Relaxed structures: Cu3Sn with Au on 6 of 30 Cu sites and Zn on 1 of 10 Sn sites

The cell and atoms relaxed within their starting symmetry. The learned potential PET-MAD chose the sites of any additives.

The crystal (Au6Cu24Sn9Zn), relaxed in r2SCAN:
{"group": "Pm", "cell": {"a": 5.536, "b": 4.353, "c": 24.795, "beta": 95.82}, "sites": [["Au", "1a", 0.0256, 0, 0.5678], ["Au", "1a", 0.2443, 0, 0.9733], ["Au", "1a", 0.6274, 0, 0.7593], ["Au", "1b", 0.1338, 0.5, 0.8286], ["Au", "1b", 0.5768, 0.5, 0.628], ["Au", "1b", 0.7794, 0.5, 0.0387], ["Cu", "1a", 0.0498, 0, 0.072], ["Cu", "1a", 0.1092, 0, 0.76], ["Cu", "1a", 0.1407, 0, 0.264], ["Cu", "1a", 0.2258, 0, 0.4523], ["Cu", "1a", 0.3212, 0, 0.6583], ["Cu", "1a", 0.3518, 0, 0.1763], ["Cu", "1a", 0.4104, 0, 0.8534], ["Cu", "1a", 0.4391, 0, 0.3659], ["Cu", "1a", 0.5345, 0, 0.5642], ["Cu", "1a", 0.7573, 0, 0.974], ["Cu", "1a", 0.8478, 0, 0.1752], ["Cu", "1a", 0.9304, 0, 0.367], ["Cu", "1b", 0.0587, 0.5, 0.6306], ["Cu", "1b", 0.2661, 0.5, 0.0394], ["Cu", "1b", 0.3765, 0.5, 0.238], ["Cu", "1b", 0.4632, 0.5, 0.4277], ["Cu", "1b", 0.5886, 0.5, 0.1511], ["Cu", "1b", 0.6332, 0.5, 0.8259], ["Cu", "1b", 0.6725, 0.5, 0.3393], ["Cu", "1b", 0.76, 0.5, 0.5306], ["Cu", "1b", 0.8581, 0.5, 0.7275], ["Cu", "1b", 0.8823, 0.5, 0.2369], ["Cu", "1b", 0.9638, 0.5, 0.4283], ["Cu", "1b", 0.9754, 0.5, 0.9445], ["Sn", "1a", 0.5404, 0, 0.0798], ["Sn", "1a", 0.645, 0, 0.2707], ["Sn", "1a", 0.7276, 0, 0.4624], ["Sn", "1a", 0.9023, 0, 0.8707], ["Sn", "1b", 0.0871, 0.5, 0.1422], ["Sn", "1b", 0.1692, 0.5, 0.3334], ["Sn", "1b", 0.2656, 0.5, 0.5239], ["Sn", "1b", 0.3375, 0.5, 0.7245], ["Sn", "1b", 0.4802, 0.5, 0.9291], ["Zn", "1a", 0.8415, 0, 0.6651]]}
